Relaxed point defects in PaNF (R-3m)

Each is one defect in a periodic cell, named by the atoms that it adds and removes. Nearby atoms may have rearranged, and its site needn't be the most stable one. Unless it was free, the lattice is the bulk crystal's, which may come from another functional.

One N vacancy (F22N21Pa22, net moment 1 μB), relaxed in r2SCAN:
65
Lattice="7.7782 2.2454 -6.6526 0 -8.9815 6.6526 -9.7228 -19.0857 6.6526" pbc="T T T"
N 5.849 -1.104 -4.209
N 3.884 -6.734 -2.468
N 5.834 -3.362 -2.463
Pa 1.939 -7.856 -1.95
Pa 3.889 -4.488 -1.948
F -0.002 -8.982 -0.673
F 5.827 -5.61 -0.656
F 3.906 -8.97 -0.639
F 1.955 -5.613 -0.642
F -0.005 -11.225 0.631
F 3.89 -11.22 0.637
F 1.941 -7.863 0.632
F 0 -4.504 0.628
F 3.881 -4.475 0.631
F -1.943 -14.641 0.655
F 5.87 -7.838 0.653
Pa -1.95 -19.08 1.947
Pa -3.889 -15.719 1.934
Pa -1.946 -12.351 1.937
Pa 1.945 -12.351 1.934
Pa -0.001 -8.983 1.939
Pa 3.889 -8.981 1.936
Pa -1.941 -5.612 1.939
Pa 1.942 -5.612 1.932
Pa -0.006 -15.718 1.951
N -3.887 -13.49 2.438
N -0.009 -13.494 2.443
N 3.89 -13.468 2.448
N -1.948 -10.109 2.448
N 1.946 -10.104 2.448
N 0.002 -6.736 2.45
N 3.91 -6.73 2.436
N -5.841 -19.088 4.184
N -1.948 -19.113 4.199
N -3.902 -15.711 4.188
N 0.024 -15.703 4.199
N -5.826 -12.355 4.186
N 1.942 -12.352 4.186
N -1.945 -12.343 4.185
N -0.002 -8.982 4.185
Pa -3.888 -20.201 4.709
Pa -0.006 -20.205 4.703
Pa -5.828 -16.839 4.703
Pa -1.948 -16.839 4.729
Pa -3.887 -13.479 4.702
Pa -0.002 -13.477 4.707
Pa -1.946 -10.105 4.705
Pa 1.941 -10.104 4.706
Pa 0.003 -6.738 4.708
F -1.944 -21.357 6.022
F -5.856 -21.315 6.017
F -7.775 -17.963 5.995
F -3.897 -17.967 6.013
F -5.831 -14.591 6.007
F -1.953 -14.59 6.002
F -0.002 -11.231 5.996
F -7.82 -20.186 7.313
F -3.893 -20.215 7.29
F -5.827 -16.832 7.282
F -1.944 -16.839 7.307
Pa -5.837 -21.33 8.59
Pa -3.892 -17.96 8.589
N -7.794 -22.438 9.093
N -5.856 -19.083 9.094
N -7.776 -24.696 10.835
